Relaxed surfaces of GePd5Te2 (I4/mmm)

Miller indices refer to the conventional cell with roughly a = 4.0 Å, c = 18.4 Å. A slab's termination, or an adsorbate's site, needn't be the most stable one. Unless it was free, the lattice is the bulk crystal's, which may come from another functional.

A (001) slab (2 Ge, 10 Pd and 4 Te atoms), relaxed in r2SCAN:
16
Lattice="3.9653 0 0 0 3.9653 0 0 0 31.4454" pbc="T T F"
Te 0 0 7.141
Pd 1.983 0 8.905
Pd 0 1.983 8.905
Ge 0 0 10.857
Pd 1.983 1.983 10.857
Pd 1.983 0 12.787
Pd 0 1.983 12.787
Te 0 0 14.584
Te 1.983 1.983 16.861
Pd 1.983 0 18.659
Pd 0 1.983 18.659
Pd 0 0 20.589
Ge 1.983 1.983 20.589
Pd 1.983 0 22.54
Pd 0 1.983 22.54
Te 1.983 1.983 24.304
